Relaxed structures: Pnnm FeSe2(010) on P212121 BaSiO3(001)

3 cells of FeSe2(010) on 2 of BaSiO3(001), with [100] along [100]; the film is strained by +4.1% and −4.2% in the plane and +0.6% along its normal. The learned potential PET-MAD placed the film on the substrate, for up to three pairs of terminations. DFT then relaxed up to 6 Å on each side of the interface, with the rest of the substrate held and the rest of the film rigid, and the same atoms of each slab alone.

The interface (12 Ba, 24 Fe, 36 O, 48 Se and 12 Si atoms), relaxed in r2SCAN+rVV10:
132
Lattice="4.5694 0 0 0 11.153 0 0 0 53.76" pbc="T T F"
O 3.473 2.272 6.526
O 3.473 7.848 6.526
Ba 1.258 3.793 6.817
Ba 1.258 9.37 6.817
O 3.467 5.154 7.313
O 3.467 10.731 7.313
Si 3.771 1.128 7.583
Si 3.771 6.704 7.583
O 0.84 1.173 7.963
O 0.84 6.749 7.963
O 3.126 1.515 9.092
O 3.126 7.092 9.092
Si 1.502 1.656 9.411
Si 1.502 7.233 9.411
O 1.205 3.227 9.601
O 1.205 8.803 9.601
Ba 3.545 4.535 10.267
Ba 3.545 10.111 10.267
O 1.159 0.664 10.616
O 1.159 6.241 10.616
O 3.412 3.43 12.65
O 3.412 9.006 12.65
Ba 1.054 1.756 12.973
Ba 1.054 7.333 12.973
O 3.398 0.448 13.561
O 3.398 6.024 13.561
Si 3.098 4.471 13.824
Si 3.098 10.048 13.824
O 1.476 4.358 14.193
O 1.476 9.934 14.193
O 3.761 4.007 15.282
O 3.761 9.584 15.282
Si 0.814 3.893 15.651
Si 0.814 9.47 15.651
O 1.114 2.341 15.914
O 1.114 7.917 15.914
Ba 3.339 1.032 16.502
Ba 3.339 6.609 16.502
O 1.127 4.935 16.825
O 1.127 10.512 16.825
O 3.468 2.155 18.86
O 3.471 7.748 18.872
Ba 1.247 3.812 19.164
Ba 1.252 9.389 19.203
O 3.454 5.154 19.747
O 3.482 10.722 19.8
Si 3.788 1.125 20.041
Si 3.759 6.704 20.047
O 0.84 1.245 20.393
O 0.801 6.772 20.45
O 3.123 1.585 21.498
O 3.08 7.132 21.506
Si 1.493 1.68 21.879
Si 1.458 7.269 21.923
O 1.224 3.249 22.087
O 1.188 8.845 22.058
Ba 3.606 4.546 22.509
Ba 3.551 10.16 22.628
O 1.151 0.596 22.993
O 1.118 6.243 23.093
Se 2.692 1.169 25.395
Se 2.636 8.575 25.434
Se 2.632 4.862 25.525
Fe 1.385 3.01 26.332
Fe 1.37 6.726 26.289
Fe 1.389 10.457 26.298
Se 0.038 1.158 26.95
Se 0.037 8.598 26.939
Se 0.042 4.864 26.982
Se 2.309 6.738 28.35
Se 2.318 10.452 28.348
Se 2.32 3.011 28.37
Fe 3.595 1.155 29.106
Fe 3.597 4.876 29.112
Fe 3.594 8.594 29.094
Se 0.323 3.014 29.875
Se 0.321 6.738 29.867
Se 0.324 10.451 29.864
Se 2.609 1.156 31.224
Se 2.609 4.874 31.224
Se 2.609 8.591 31.224
Fe 1.311 3.019 31.986
Fe 1.311 6.737 31.986
Fe 1.311 10.455 31.986
Se 0.01 1.168 32.748
Se 0.01 4.886 32.748
Se 0.01 8.603 32.748
Se 2.296 3.026 34.112
Se 2.296 6.744 34.112
Se 2.296 10.462 34.112
Fe 3.595 1.163 34.876
Fe 3.595 4.88 34.876
Fe 3.595 8.598 34.876
Se 0.324 3.017 35.636
Se 0.324 6.735 35.636
Se 0.324 10.453 35.636
Se 2.609 1.156 37.002
Se 2.609 4.874 37.002
Se 2.609 8.591 37.002
Fe 1.311 3.019 37.764
Fe 1.311 6.737 37.764
Fe 1.311 10.455 37.764
Se 0.01 1.168 38.525
Se 0.01 4.886 38.525
Se 0.01 8.603 38.525
Se 2.296 3.026 39.889
Se 2.296 6.744 39.889
Se 2.296 10.462 39.889
Fe 3.595 1.163 40.654
Fe 3.595 4.88 40.654
Fe 3.595 8.598 40.654
Se 0.324 3.017 41.413
Se 0.324 6.735 41.413
Se 0.324 10.453 41.413
Se 2.606 1.157 42.773
Se 2.606 4.874 42.773
Se 2.606 8.592 42.773
Fe 1.309 3.015 43.53
Fe 1.309 6.733 43.53
Fe 1.309 10.451 43.53
Se 0.031 1.158 44.298
Se 0.031 4.876 44.298
Se 0.031 8.594 44.298
Se 2.315 3.017 45.703
Se 2.315 6.735 45.703
Se 2.315 10.453 45.703
Fe 3.684 1.158 46.313
Fe 3.684 4.875 46.313
Fe 3.684 8.593 46.313
Se 0.352 3.019 47.207
Se 0.352 6.736 47.207
Se 0.352 10.454 47.207

The strained slab of Pnnm FeSe2(010) alone (24 Fe and 48 Se atoms), relaxed in r2SCAN+rVV10:
72
Lattice="4.5694 0 0 0 11.153 0 0 0 35.84" pbc="T T F"
Se 2.595 1.193 7.033
Se 2.595 4.91 7.033
Se 2.595 8.628 7.033
Fe 1.345 3.052 7.922
Fe 1.345 6.769 7.922
Fe 1.345 10.487 7.922
Se 0.005 1.193 8.556
Se 0.005 4.91 8.556
Se 0.005 8.628 8.556
Se 2.286 3.052 9.956
Se 2.286 6.769 9.956
Se 2.286 10.487 9.956
Fe 3.563 1.193 10.701
Fe 3.563 4.911 10.701
Fe 3.563 8.628 10.701
Se 0.292 3.052 11.468
Se 0.292 6.77 11.468
Se 0.292 10.488 11.468
Se 2.578 1.191 12.825
Se 2.578 4.909 12.825
Se 2.578 8.627 12.825
Fe 1.281 3.055 13.587
Fe 1.281 6.772 13.587
Fe 1.281 10.49 13.587
Se 4.549 1.203 14.348
Se 4.549 4.921 14.348
Se 4.549 8.639 14.348
Se 2.265 3.062 15.712
Se 2.265 6.779 15.712
Se 2.265 10.497 15.712
Fe 3.565 1.198 16.477
Fe 3.565 4.916 16.477
Fe 3.565 8.633 16.477
Se 0.293 3.053 17.236
Se 0.293 6.77 17.236
Se 0.293 10.488 17.236
Se 2.578 1.191 18.602
Se 2.578 4.909 18.602
Se 2.578 8.627 18.602
Fe 1.281 3.055 19.364
Fe 1.281 6.772 19.364
Fe 1.281 10.49 19.364
Se 4.549 1.203 20.125
Se 4.549 4.921 20.125
Se 4.549 8.639 20.125
Se 2.265 3.062 21.49
Se 2.265 6.779 21.49
Se 2.265 10.497 21.49
Fe 3.565 1.198 22.254
Fe 3.565 4.916 22.254
Fe 3.565 8.633 22.254
Se 0.293 3.053 23.014
Se 0.293 6.77 23.014
Se 0.293 10.488 23.014
Se 2.575 1.192 24.373
Se 2.575 4.91 24.373
Se 2.575 8.627 24.373
Fe 1.279 3.051 25.13
Fe 1.279 6.768 25.13
Fe 1.279 10.486 25.13
Se 0.001 1.194 25.898
Se 0.001 4.911 25.898
Se 0.001 8.629 25.898
Se 2.284 3.053 27.304
Se 2.284 6.77 27.304
Se 2.284 10.488 27.304
Fe 3.654 1.193 27.913
Fe 3.654 4.911 27.913
Fe 3.654 8.628 27.913
Se 0.321 3.054 28.807
Se 0.321 6.772 28.807
Se 0.321 10.489 28.807
